Relaxed structures from a DFT study of an O vacancy in a stack of amorphous Al2O3 between Ru(0001) electrodes

They can include metastable forms and reference structures, such as a clean host or a free molecule. Learned potentials proposed many of the starting structures, and made any amorphous part.

A periodic cell (Al56O83Ru75), relaxed in r2SCAN:
214
Lattice="9.7515 0 0 0.3751 9.7442 0 0.039 -0.5959 27.3026" pbc="T T T"
Ru 3.293 0.378 0.028
Ru 8.533 1.66 0.012
Ru 1.397 2.322 0.042
Ru 3.967 2.922 0.018
Ru 9.309 4.224 0.009
Ru 4.73 5.507 0.001
Ru 0.293 6.805 0.029
Ru 5.479 8.179 0.031
Ru 8.171 8.845 0
Ru 5.92 0.993 0.057
Ru 2.106 4.956 0.052
Ru 6.282 5.129 2.033
Ru 7.411 0.568 2.075
Ru 0.267 1.21 2.06
Ru 2.901 1.881 2.116
Ru 5.515 2.545 2.081
Ru 8.141 3.171 2.05
Ru 0.993 3.812 2.133
Ru 3.646 4.461 2.097
Ru 8.904 5.772 2.083
Ru 1.772 6.437 2.076
Ru 4.385 7.056 2.069
Ru 7.029 7.719 2.05
Ru 9.658 8.363 2.071
Ru 2.515 9.028 2.052
Ru 5.145 9.662 2.067
Ru 3.268 0.359 4.218
Ru 5.907 1.023 4.221
Ru 8.534 1.666 4.217
Ru 1.406 2.298 4.246
Ru 4.034 2.959 4.224
Ru 6.654 3.612 4.212
Ru 9.261 4.258 4.23
Ru 2.15 4.907 4.225
Ru 4.79 5.563 4.213
Ru 7.396 6.208 4.226
Ru 10.009 6.861 4.222
Ru 2.906 7.525 4.203
Ru 5.529 8.153 4.213
Ru 8.161 8.809 4.216
Ru 1.027 9.456 4.231
Ru 4.77 -0.073 6.322
Ru 1.76 6.439 6.329
Ru 7.397 0.592 6.363
Ru 0.266 1.228 6.391
Ru 2.904 1.866 6.395
Ru 5.551 2.525 6.356
Ru 8.154 3.178 6.399
Ru 1.009 3.822 6.383
Ru 3.652 4.482 6.355
Ru 6.275 5.111 6.352
Ru 8.906 5.77 6.374
Ru 4.399 7.062 6.367
Ru 7.018 7.708 6.389
Ru 9.655 8.367 6.38
Ru 2.518 9.032 6.388
Ru 3.288 0.342 8.449
Ru 5.852 0.971 8.408
Ru 4.025 2.992 8.391
Ru 6.623 3.602 8.447
Ru 2.176 4.937 8.414
Ru 4.772 5.587 8.413
Ru 7.415 6.211 8.436
Ru 2.866 7.465 8.408
Ru 5.499 8.163 8.439
Ru 8.175 8.784 8.409
Ru 1.057 9.446 8.425
Ru 8.545 1.606 8.451
Ru 1.433 2.299 8.457
Ru 9.306 4.296 8.467
Ru 10.023 6.856 8.453
O 4.773 -0.072 9.954
O 6.325 3.381 10.382
O 8.717 1.133 10.501
Al 2.717 4.041 10.659
Al 7.897 7.226 10.797
O 1.62 2.524 11.05
Al 9.592 2.51 11.111
O 8.988 4.21 11.133
O 7.345 8.811 11.344
Al 7.18 4.461 11.399
Al 5.315 -0.047 11.658
O 6.664 6.152 11.66
O 4.036 3.669 11.863
Al 7.944 0.489 11.973
O 1.923 5.062 11.978
Al 9.962 5.239 12.223
O 9.156 6.804 12.153
O 6.393 1.233 12.344
O 4.006 1.096 12.454
Al 2.409 1.818 12.461
Al 5.393 2.685 12.673
O 9.205 2.002 12.799
O 5.009 8.487 12.8
O 6.958 3.693 12.98
Al 5.77 6.885 13.021
O 1.705 0.377 13.212
Al 3.193 4.58 13.236
O 9.08 9.282 13.299
O 4.354 5.974 13.463
Al 3.382 -0.255 13.716
Al 8.822 7.617 13.735
O 2.422 2.935 13.798
O 9.518 4.554 13.835
Al 0.06 0.716 14.028
Al 8.251 3.236 14.178
O 7.12 7.256 14.24
O 4.878 3.229 14.348
O 2.449 5.245 14.75
O 0.345 7.059 14.879
O 3.375 8.214 14.982
O 8.589 1.691 15.109
Al 0.749 5.292 15.125
O 3.817 0.743 15.23
Al 3.413 2.496 15.245
Al 3.699 6.44 15.191
O 0.64 -0.07 15.554
O 7.388 4.052 15.733
Al 5.594 4.185 15.709
O 5.341 5.964 15.798
Al 6.706 7.394 16.026
Al 1.306 7.986 16.098
O 1.976 2.354 16.425
O 8 8.756 16.432
Al 3.989 9.207 16.45
Al 7.791 0.805 16.496
O 4.147 3.511 16.648
O 9.969 4.814 16.643
O 2.595 6.813 16.721
Al 0.977 1.018 16.896
O 6.328 1.607 16.898
O 5.404 8.312 17.001
Al 8.338 4.729 17.126
O 7.63 6.419 17.295
O 2.22 -0.159 17.604
O 9.144 1.246 17.737
O 0.536 8.094 17.698
Al 2.755 3.115 17.823
Al 8.594 7.793 18.091
Al 5.624 2.441 18.203
Al 2.97 6.269 18.323
O 4.693 6.26 18.514
O 3.91 2.012 18.733
Al 5.82 7.636 18.712
O 8.603 4.003 18.78
O 2.594 4.638 18.808
O 1.263 2.589 18.986
Al 1.58 8.786 19.022
Al 5.545 4.868 19.145
O 7.311 8.629 19.058
Al 9.242 2.327 19.185
O 2.537 7.4 19.578
O 6.499 1.721 19.693
O 9.11 6.831 19.69
O 4.966 8.745 19.805
O 6.706 6.035 19.9
Al 1.689 3.894 20.136
O 9.994 9.2 20.098
Al 8.479 5.25 20.201
Al 6.079 0.017 20.28
Al 3.354 1.413 20.286
O 2.192 0.105 20.428
O 5.111 4.371 20.828
Al 3.595 8.118 20.847
Al 6.201 3.001 20.936
O 9.376 1.873 20.996
Al 8.812 8.083 20.982
O 2.716 2.874 21.141
O 0.533 4.756 21.124
O 7.731 3.922 21.159
O 4.715 0.937 21.322
Al 0.646 0.37 21.519
O 7.211 -0.427 21.582
Al 6.113 5.883 21.675
O 4.814 7.136 21.868
O 7.879 6.628 22.098
Al 8.365 2.642 22.32
O 2.566 8.039 22.322
O 9.849 8.798 22.521
O 6.48 2.39 22.56
Al 2.635 2.707 22.88
Al 0.577 4.787 22.91
O 1.633 1.252 22.974
Al 4.95 0.875 23.078
O 6.012 5.03 23.241
Al 7.899 -0.159 23.287
Al 4.08 7.668 23.447
O 9.069 3.771 23.533
O 8.638 1.397 23.649
O 4.189 2.401 23.594
O 2.107 4.213 23.576
O 0.327 6.334 23.649
Al 1.372 7.759 23.613
O 3.735 -0.284 23.753
Al 8.35 6.617 23.839
Al 5.64 3.407 23.897
O 6.25 0.24 23.987
Al 2.222 0.368 24.434
O 2.878 6.733 24.398
O 5.527 7.402 24.522
O 8.196 8.235 24.496
Al 5.925 5.745 24.919
O 1.432 8.931 24.94
Al 8.544 2.668 24.968
Al 2.837 5.088 25.041
O 4.584 4.575 25.131
O 6.796 3.009 25.158
O 7.656 5.722 25.168
Al 6.565 8.712 25.181
O 2.755 1.315 25.81
Ru 1.059 8.831 27.215
Ru 6.687 2.99 27.271
Ru 7.502 5.643 27.286
Ru 2.942 6.924 27.299

A periodic cell (Al56O83Ru75), relaxed in r2SCAN:
214
Lattice="9.7515 0 0 0.3751 9.7442 0 0.039 -0.5959 27.3026" pbc="T T T"
Ru 3.289 0.375 0.049
Ru 8.525 1.664 0.031
Ru 1.403 2.325 0.044
Ru 3.966 2.931 0.043
Ru 9.302 4.233 0.02
Ru 2.093 4.973 0.04
Ru 4.734 5.521 0.009
Ru 7.437 6.23 0.026
Ru 2.908 7.52 0.033
Ru 5.485 8.16 0.043
Ru 8.173 8.848 0.004
Ru 5.9 0.991 0.063
Ru 0.285 6.809 0.056
Ru 7.385 0.58 2.093
Ru 0.252 1.222 2.074
Ru 2.876 1.892 2.133
Ru 5.501 2.55 2.093
Ru 8.12 3.179 2.06
Ru 0.975 3.82 2.138
Ru 3.616 4.472 2.117
Ru 6.258 5.125 2.052
Ru 8.885 5.775 2.108
Ru 1.75 6.437 2.101
Ru 4.371 7.062 2.09
Ru 7.008 7.729 2.081
Ru 9.637 8.372 2.077
Ru 2.499 9.033 2.075
Ru 5.126 9.67 2.092
Ru 3.231 0.369 4.235
Ru 5.867 1.034 4.237
Ru 8.494 1.682 4.231
Ru 3.998 2.972 4.239
Ru 6.619 3.619 4.239
Ru 2.106 4.916 4.25
Ru 4.753 5.57 4.231
Ru 7.358 6.211 4.246
Ru 9.972 6.873 4.248
Ru 2.867 7.533 4.226
Ru 5.488 8.164 4.228
Ru 8.127 8.821 4.227
Ru 0.991 9.467 4.248
Ru 1.365 2.31 4.264
Ru 9.226 4.262 4.252
Ru 4.722 -0.059 6.337
Ru 7.343 0.613 6.378
Ru 0.21 1.237 6.41
Ru 2.849 1.878 6.415
Ru 5.496 2.534 6.383
Ru 8.088 3.188 6.442
Ru 0.952 3.832 6.406
Ru 3.596 4.494 6.377
Ru 6.219 5.113 6.391
Ru 8.853 5.784 6.396
Ru 1.703 6.456 6.352
Ru 4.35 7.075 6.383
Ru 6.967 7.724 6.392
Ru 9.601 8.389 6.366
Ru 2.469 9.046 6.404
Ru 5.796 0.973 8.434
Ru 3.955 3.011 8.409
Ru 2.082 4.968 8.434
Ru 4.711 5.594 8.432
Ru 7.331 6.232 8.434
Ru 2.803 7.491 8.428
Ru 8.114 8.798 8.399
Ru 1.004 9.456 8.438
Ru 3.234 0.357 8.473
Ru 8.467 1.615 8.47
Ru 1.376 2.283 8.469
Ru 6.53 3.614 8.532
Ru 9.215 4.303 8.492
Ru 9.966 6.865 8.547
Ru 5.447 8.181 8.464
O 4.702 -0.063 9.983
O 8.595 1.296 10.522
O 6.231 3.52 10.621
Al 2.634 3.971 10.573
Al 7.837 7.447 10.704
O 9.015 4.35 10.97
Al 0.484 5.809 10.956
O 1.5 2.54 11.054
Al 9.5 2.64 11.181
Al 7.28 4.668 11.381
O 7.227 8.943 11.397
O 6.649 6.313 11.552
Al 5.182 0.016 11.738
O 3.846 3.551 11.813
O 1.906 5.157 11.812
O 9.203 6.96 11.913
Al 7.816 0.623 11.991
O 3.785 0.946 12.43
O 6.241 1.363 12.363
Al 5.493 2.978 12.35
Al 2.355 1.895 12.459
O 8.995 2.096 12.812
Al 5.736 6.938 12.933
O 6.929 3.946 12.985
O 4.981 8.531 12.97
Al 3.077 4.612 13.13
O 1.54 0.527 13.255
O 4.311 5.968 13.325
O 8.993 9.37 13.29
Al 8.878 7.632 13.542
Al 3.192 -0.218 13.748
O 2.306 3.003 13.821
O 9.389 4.582 13.922
Al 9.704 0.807 14.036
Al 8.226 3.334 14.099
O 7.164 7.306 14.067
O 4.767 3.345 14.17
O 2.424 5.269 14.721
O 2.961 8.179 14.748
O 0.316 7.127 14.822
Al 0.697 5.384 14.922
Al 3.625 6.56 15.028
O 8.626 1.872 15.166
Al 3.369 2.656 15.222
Al 5.56 4.406 15.338
O 3.633 0.859 15.363
O 0.53 -0.006 15.561
O 7.267 4.149 15.629
O 5.307 6.19 15.6
Al 6.608 7.625 15.734
Al 1.49 8.059 15.898
O 7.887 9.007 16.241
Al 7.826 1.002 16.486
O 1.856 2.52 16.552
O 4.414 3.636 16.588
O 9.946 4.861 16.623
O 2.724 6.784 16.699
Al 8.181 4.993 16.841
Al 0.942 1.025 16.882
O 7.615 6.66 16.892
O 5.295 8.509 16.871
Al 3.758 0.119 16.97
O 6.382 1.72 16.983
Al 1.272 3.833 17.541
O 0.513 7.928 17.529
O 2.082 -0.184 17.624
Al 8.538 8.017 17.599
O 9.163 1.145 17.812
Al 5.173 2.559 17.767
Al 3.249 6.152 18.212
O 4.022 1.348 18.329
Al 5.757 7.802 18.419
O 7.753 4.591 18.48
O 5.044 6.149 18.47
O 2.413 4.664 18.671
O 7.372 8.381 18.874
Al 1.554 8.493 18.855
O 0.538 3.096 18.997
Al 6.141 4.952 19.116
O 5.453 3.36 19.378
O 2.792 7.341 19.429
Al 8.958 1.891 19.532
O 7.246 1.259 19.694
O 5.123 8.746 19.738
O 9.185 6.604 19.922
Al 3.619 1.328 20.065
Al 1.665 3.878 20.131
Al 6.399 -0.226 20.177
Al 8.531 5.05 20.242
O 0.522 8.928 20.178
O 2.493 0.087 20.473
O 6.75 5.546 20.588
Al 6.446 2.508 20.669
O 8.145 3.328 20.655
Al 3.687 8.165 20.764
O 2.859 2.803 20.882
O 5.107 1.091 21.065
Al 9.081 7.861 21.142
O 9.676 1.507 21.166
O 0.627 4.667 21.271
Al 0.996 0.073 21.617
O 7.737 9.039 21.558
O 4.886 7.25 21.797
Al 6.369 6.298 22.115
O 2.57 8.118 22.233
Al 8.587 2.422 22.323
O 6.687 2.469 22.432
O 8.08 6.67 22.453
O 9.961 8.643 22.637
Al 2.743 2.665 22.711
Al 5.121 0.879 22.927
O 1.801 1.212 22.962
Al 0.638 4.709 23.039
O 5.964 5.03 23.212
Al 8.041 -0.301 23.341
O 4.34 2.403 23.35
Al 4.174 7.719 23.381
O 9.098 3.665 23.504
O 2.22 4.116 23.529
O 3.868 -0.244 23.617
O 8.726 1.272 23.715
Al 1.527 7.664 23.672
O 6.359 0.147 23.838
Al 5.75 3.409 23.834
O 0.481 6.234 23.88
Al 8.539 6.625 24.171
O 3.036 6.651 24.218
O 5.723 7.382 24.247
Al 2.379 0.385 24.441
O 8.299 8.261 24.739
O 1.654 8.884 24.928
Al 8.56 2.575 25.001
Al 2.924 5.041 25.023
Al 5.894 5.773 24.995
O 6.816 2.906 25.118
O 4.638 4.488 25.116
O 7.633 5.61 25.212
Al 6.54 8.736 25.183
O 2.84 1.351 25.803
Ru 6.678 2.981 27.276
Ru 1.074 8.834 27.253

A periodic cell (Al56O84Ru75), relaxed in r2SCAN:
215
Lattice="9.7515 0 0 0.3751 9.7442 0 0.039 -0.5959 27.3026" pbc="T T T"
Ru 3.307 0.39 0.028
Ru 8.542 1.675 0.016
Ru 1.414 2.34 0.037
Ru 3.982 2.94 0.026
Ru 9.321 4.241 0.017
Ru 2.114 4.969 0.037
Ru 0.298 6.816 0.033
Ru 5.493 8.194 0.038
Ru 5.925 1.004 0.059
Ru 8.148 3.187 2.05
Ru 6.284 5.144 2.033
Ru 2.523 9.039 2.045
Ru 7.415 0.586 2.075
Ru 0.276 1.227 2.057
Ru 2.904 1.896 2.119
Ru 5.522 2.56 2.084
Ru 1.003 3.83 2.131
Ru 3.646 4.482 2.097
Ru 8.91 5.793 2.085
Ru 1.775 6.451 2.073
Ru 4.39 7.07 2.064
Ru 7.032 7.738 2.055
Ru 9.666 8.378 2.066
Ru 5.15 9.677 2.072
Ru 3.263 0.378 4.222
Ru 5.906 1.037 4.221
Ru 8.53 1.686 4.215
Ru 1.401 2.317 4.249
Ru 4.025 2.983 4.222
Ru 6.655 3.632 4.211
Ru 9.262 4.28 4.23
Ru 2.143 4.929 4.232
Ru 4.783 5.585 4.214
Ru 7.398 6.228 4.229
Ru 10.01 6.881 4.235
Ru 2.903 7.541 4.207
Ru 5.521 8.172 4.214
Ru 8.161 8.828 4.216
Ru 1.027 9.475 4.235
Ru 4.761 -0.049 6.324
Ru 5.537 2.54 6.342
Ru 6.26 5.129 6.344
Ru 7.385 0.616 6.374
Ru 0.254 1.242 6.396
Ru 2.889 1.884 6.4
Ru 8.148 3.188 6.389
Ru 1.002 3.846 6.396
Ru 3.634 4.506 6.363
Ru 8.899 5.792 6.387
Ru 1.743 6.458 6.351
Ru 4.389 7.089 6.376
Ru 7.008 7.732 6.393
Ru 9.642 8.397 6.368
Ru 2.505 9.05 6.394
Ru 5.831 0.988 8.419
Ru 4.004 3.016 8.385
Ru 6.615 3.635 8.408
Ru 2.144 4.968 8.436
Ru 4.763 5.606 8.416
Ru 7.372 6.26 8.415
Ru 2.847 7.494 8.42
Ru 8.148 8.809 8.411
Ru 1.048 9.466 8.433
Ru 3.272 0.367 8.463
Ru 8.521 1.627 8.456
Ru 1.432 2.295 8.458
Ru 9.27 4.303 8.474
Ru 10.01 6.852 8.541
Ru 5.49 8.195 8.454
O 4.719 -0.041 9.98
O 6.399 3.634 10.284
O 8.675 1.32 10.491
Al 2.855 3.878 10.618
Al 7.849 7.351 10.774
O 9.03 4.296 10.965
Al 0.482 5.734 11.001
O 1.62 2.499 11.064
Al 9.601 2.619 11.248
O 7.305 8.931 11.284
Al 7.248 4.542 11.479
O 6.68 6.233 11.63
Al 5.241 0 11.736
O 2.004 5.128 11.674
O 4.094 3.659 11.898
O 9.218 6.888 11.942
Al 7.918 0.584 11.988
O 6.333 1.291 12.357
Al 2.365 1.83 12.531
O 3.939 1.082 12.557
O 9.116 1.971 12.812
Al 5.346 2.703 12.874
O 5.009 8.518 12.912
O 6.889 3.708 12.961
Al 5.761 6.9 13.033
Al 3.086 4.716 13.109
O 1.622 0.479 13.341
O 9.05 9.26 13.251
O 4.375 5.941 13.432
Al 8.862 7.551 13.618
O 2.438 3.073 13.732
O 9.397 4.45 13.844
Al 3.266 -0.266 13.882
Al 9.713 0.7 14.101
Al 8.175 3.256 14.186
O 7.156 7.212 14.176
O 4.921 3.133 14.583
O 2.312 5.405 14.555
O 2.97 8.115 14.764
Al 0.629 5.295 14.93
O 9.992 7.047 14.881
O 8.381 1.629 15.064
Al 3.618 6.487 15.142
Al 3.228 2.615 15.273
O 3.73 0.818 15.352
O 0.462 -0.085 15.647
O 7.394 4.073 15.64
O 5.307 6.067 15.778
Al 5.527 4.256 15.878
Al 1.438 7.986 15.944
Al 6.704 7.33 15.954
O 1.633 2.346 16.216
Al 7.775 0.671 16.436
O 7.944 8.651 16.423
O 3.541 3.86 16.543
O 0.347 4.707 16.613
O 2.635 6.771 16.71
Al 4.54 0.404 16.855
O 6.149 1.275 16.9
O 5.372 8.434 16.921
Al 0.883 0.998 16.995
Al 8.329 4.649 17.036
Al 1.81 3.762 17.295
O 7.633 6.314 17.251
O 5.979 3.948 17.626
O 0.51 7.878 17.624
O 8.957 1.188 17.727
O 1.969 0.023 17.925
Al 8.563 7.673 18.014
Al 5.752 2.327 18.308
Al 3.009 6.297 18.309
O 4.226 1.385 18.429
O 4.753 6.309 18.597
Al 5.634 7.842 18.557
O 8.469 3.98 18.716
O 0.986 2.712 18.797
O 2.338 4.771 18.767
Al 1.478 8.634 18.901
O 7.253 8.494 18.99
Al 5.651 4.909 19.053
Al 8.983 2.217 19.213
O 6.959 1.598 19.572
O 2.6 7.436 19.573
O 9.021 6.745 19.763
O 4.985 8.823 19.845
O 5.168 3.451 19.882
Al 1.625 3.796 20.027
Al 3.521 1.292 20.069
Al 6.252 -0.072 20.224
Al 8.483 5.085 20.191
O 6.681 5.722 20.209
O 10.118 9.089 20.166
O 2.401 0.117 20.727
Al 6.303 2.684 20.932
O 2.762 2.78 20.933
Al 3.578 8.177 20.872
O 9.463 1.769 21.027
O 7.805 3.689 21.122
O 0.517 4.663 21.122
Al 8.969 8.002 21.064
O 5.023 1.096 21.163
Al 0.766 0.345 21.534
O 7.708 9.251 21.558
Al 6.316 6.196 21.87
O 4.905 7.258 21.883
O 7.985 6.716 22.293
Al 8.486 2.566 22.355
O 2.595 7.866 22.364
O 6.555 2.349 22.637
O 9.934 8.762 22.595
Al 2.682 2.702 22.703
Al 0.617 4.768 22.899
Al 5.05 0.892 22.982
O 1.634 1.321 23.007
O 5.959 5.02 23.138
Al 7.983 -0.205 23.319
O 4.225 2.405 23.459
O 2.203 4.223 23.456
Al 4.108 7.689 23.461
O 3.766 -0.239 23.633
O 9.13 3.741 23.556
O 8.68 1.357 23.718
O 0.42 6.289 23.749
Al 1.445 7.736 23.691
O 6.29 0.144 23.9
Al 5.667 3.399 23.878
Al 8.476 6.645 24.015
Al 2.288 0.434 24.411
O 2.966 6.742 24.519
O 5.592 7.403 24.475
O 8.285 8.263 24.65
Al 5.919 5.74 24.893
Al 8.562 2.665 24.991
Al 2.869 5.036 25.006
O 1.539 8.963 24.96
O 4.62 4.536 25.098
O 6.81 3.012 25.161
O 7.64 5.671 25.164
Al 6.576 8.73 25.198
O 2.826 1.327 25.82
Ru 1.083 8.855 27.222
Ru 6.697 3.004 27.275
Ru 4.787 4.92 27.297
Ru 7.501 5.649 27.295
Ru 2.961 6.936 27.275
Ru 8.232 8.262 27.293

A periodic cell (Al56O83Ru75), relaxed in HSE06:
214
Lattice="9.7515 0 0 0.3751 9.7442 0 0.039 -0.5959 27.3026" pbc="T T T"
Ru 6.665 3.565 0.009
Ru 4.742 5.493 0.041
Ru 8.18 8.836 0.036
Ru 1.063 9.428 0.009
Ru 3.293 0.377 0.1
Ru 5.934 0.977 0.111
Ru 8.524 1.655 0.082
Ru 1.443 2.299 0.1
Ru 3.968 2.905 0.098
Ru 9.314 4.205 0.065
Ru 2.108 4.976 0.094
Ru 7.459 6.221 0.067
Ru 0.303 6.775 0.103
Ru 2.939 7.505 0.085
Ru 5.505 8.159 0.091
Ru 7.403 0.566 2.112
Ru 0.271 1.206 2.096
Ru 5.523 2.539 2.112
Ru 8.141 3.168 2.075
Ru 3.639 4.459 2.142
Ru 6.275 5.111 2.069
Ru 8.908 5.759 2.123
Ru 1.769 6.426 2.12
Ru 4.399 7.046 2.107
Ru 7.026 7.717 2.104
Ru 9.655 8.355 2.091
Ru 2.516 9.023 2.096
Ru 5.148 9.658 2.111
Ru 2.895 1.881 2.166
Ru 0.995 3.805 2.159
Ru 3.244 0.355 4.23
Ru 5.894 1.025 4.23
Ru 8.511 1.669 4.225
Ru 4.022 2.961 4.239
Ru 6.642 3.604 4.232
Ru 2.128 4.899 4.245
Ru 4.779 5.561 4.228
Ru 7.382 6.195 4.242
Ru 9.987 6.858 4.247
Ru 2.895 7.525 4.22
Ru 5.507 8.148 4.222
Ru 8.153 8.809 4.221
Ru 1.387 2.294 4.269
Ru 9.247 4.247 4.251
Ru 1.014 9.451 4.251
Ru 4.742 -0.071 6.304
Ru 1.72 6.436 6.324
Ru 9.625 8.369 6.339
Ru 7.363 0.604 6.355
Ru 0.226 1.223 6.388
Ru 2.869 1.861 6.397
Ru 5.524 2.521 6.359
Ru 8.109 3.172 6.418
Ru 0.973 3.818 6.384
Ru 3.616 4.48 6.356
Ru 6.247 5.098 6.367
Ru 8.876 5.769 6.362
Ru 4.373 7.057 6.36
Ru 6.99 7.705 6.371
Ru 2.491 9.033 6.379
Ru 8.137 8.782 8.342
Ru 3.276 0.333 8.403
Ru 5.799 0.943 8.377
Ru 8.492 1.595 8.427
Ru 1.387 2.259 8.426
Ru 3.98 3.003 8.358
Ru 2.112 4.949 8.38
Ru 4.736 5.564 8.375
Ru 7.365 6.224 8.387
Ru 2.818 7.474 8.369
Ru 5.467 8.195 8.4
Ru 1.019 9.442 8.384
Ru 6.547 3.613 8.481
Ru 9.236 4.295 8.451
Ru 9.992 6.834 8.485
O 4.705 -0.075 9.924
O 8.598 1.288 10.473
Al 2.61 3.982 10.543
O 6.208 3.545 10.563
Al 7.783 7.436 10.668
O 9.005 4.351 10.903
Al 0.462 5.825 10.907
O 1.492 2.537 11.013
Al 9.488 2.64 11.132
Al 7.267 4.681 11.322
O 7.208 8.944 11.363
O 6.611 6.316 11.542
Al 5.16 0.021 11.69
O 3.827 3.564 11.784
O 1.882 5.163 11.772
Al 7.799 0.626 11.939
O 9.166 6.958 11.877
O 6.22 1.374 12.293
Al 5.485 2.994 12.295
O 3.763 0.948 12.397
Al 2.342 1.911 12.436
O 8.982 2.102 12.769
O 6.926 3.944 12.929
Al 5.71 6.953 12.919
O 4.954 8.543 12.934
Al 3.056 4.626 13.107
O 1.527 0.549 13.246
O 8.98 9.376 13.247
O 4.282 5.989 13.315
Al 8.851 7.639 13.508
Al 3.175 -0.204 13.727
O 2.304 3.018 13.8
O 9.37 4.592 13.917
Al 9.679 0.816 14.006
Al 8.208 3.345 14.06
O 4.756 3.37 14.148
O 7.134 7.33 14.053
O 2.395 5.286 14.699
O 2.943 8.198 14.742
O 10.04 7.141 14.806
Al 0.671 5.397 14.919
Al 3.597 6.572 15.011
O 8.597 1.881 15.127
Al 3.365 2.669 15.201
Al 5.538 4.417 15.33
O 3.621 0.873 15.355
O 0.501 0.01 15.547
O 7.247 4.172 15.611
O 5.279 6.205 15.59
Al 6.579 7.636 15.722
Al 1.465 8.074 15.886
O 7.851 9.04 16.228
Al 7.815 1.03 16.469
O 1.836 2.534 16.547
O 4.403 3.63 16.575
O 9.92 4.864 16.623
O 2.693 6.794 16.69
Al 8.153 5.013 16.833
Al 0.923 1.039 16.868
O 7.607 6.685 16.863
O 5.272 8.523 16.879
Al 3.733 0.132 16.964
O 6.39 1.756 16.994
Al 1.252 3.839 17.547
O 0.484 7.953 17.532
O 2.058 -0.167 17.62
Al 8.509 8.055 17.566
O 9.151 1.168 17.803
Al 5.161 2.564 17.769
Al 3.224 6.172 18.209
O 4.018 1.346 18.336
Al 5.738 7.821 18.427
O 7.72 4.651 18.487
O 5.022 6.167 18.48
O 2.395 4.679 18.672
O 7.364 8.376 18.872
Al 1.533 8.508 18.86
O 0.54 3.095 19.009
Al 6.106 4.968 19.144
O 5.454 3.358 19.384
O 2.785 7.367 19.426
Al 8.963 1.892 19.55
O 7.254 1.257 19.713
O 5.128 8.752 19.765
O 9.195 6.587 20.003
Al 3.631 1.321 20.082
Al 1.671 3.872 20.144
Al 6.41 -0.229 20.194
Al 8.48 5.059 20.238
O 0.526 8.926 20.207
O 2.499 0.091 20.501
O 6.719 5.537 20.628
Al 6.451 2.507 20.683
O 8.152 3.334 20.653
Al 3.677 8.169 20.784
O 2.871 2.798 20.896
O 5.117 1.096 21.087
O 9.676 1.509 21.188
Al 9.081 7.862 21.189
O 0.686 4.639 21.323
Al 1.001 0.074 21.647
O 7.741 9.045 21.579
O 4.868 7.246 21.821
Al 6.353 6.303 22.163
Al 8.595 2.428 22.346
O 2.562 8.127 22.261
O 6.7 2.485 22.445
O 8.055 6.692 22.501
Al 2.751 2.671 22.732
O 9.958 8.651 22.673
Al 5.122 0.877 22.95
O 1.811 1.217 22.999
Al 0.658 4.706 23.075
O 5.959 5.032 23.26
Al 8.039 -0.294 23.379
O 4.352 2.407 23.373
Al 4.168 7.719 23.407
O 9.105 3.669 23.53
O 3.871 -0.245 23.646
O 2.232 4.105 23.588
O 8.719 1.283 23.744
Al 1.525 7.67 23.709
O 6.356 0.144 23.867
Al 5.761 3.41 23.87
O 0.474 6.239 23.903
Al 8.533 6.633 24.209
O 3.033 6.652 24.25
O 5.725 7.377 24.26
Al 2.386 0.382 24.481
O 8.299 8.27 24.791
Al 8.56 2.595 25.026
Al 5.899 5.78 25.039
O 1.661 8.881 24.969
Al 2.93 5.044 25.069
O 6.819 2.912 25.158
O 4.648 4.501 25.181
Al 6.53 8.728 25.214
O 7.636 5.627 25.268
O 2.862 1.308 25.871
